Relaxed structures: bilayer Bi2Se3

The layers stand free in vacuum.

One layer alone (Bi2Se3), relaxed in r2SCAN+rVV10:
5
Lattice="4.1361 0 0 -2.0681 3.582 0 0 0 32.4" pbc="T T F"
Se 2.068 1.194 17.607
Bi 0 0 19.159
Se 0 2.388 21.1
Bi 2.068 1.194 23.041
Se 0 0 24.594
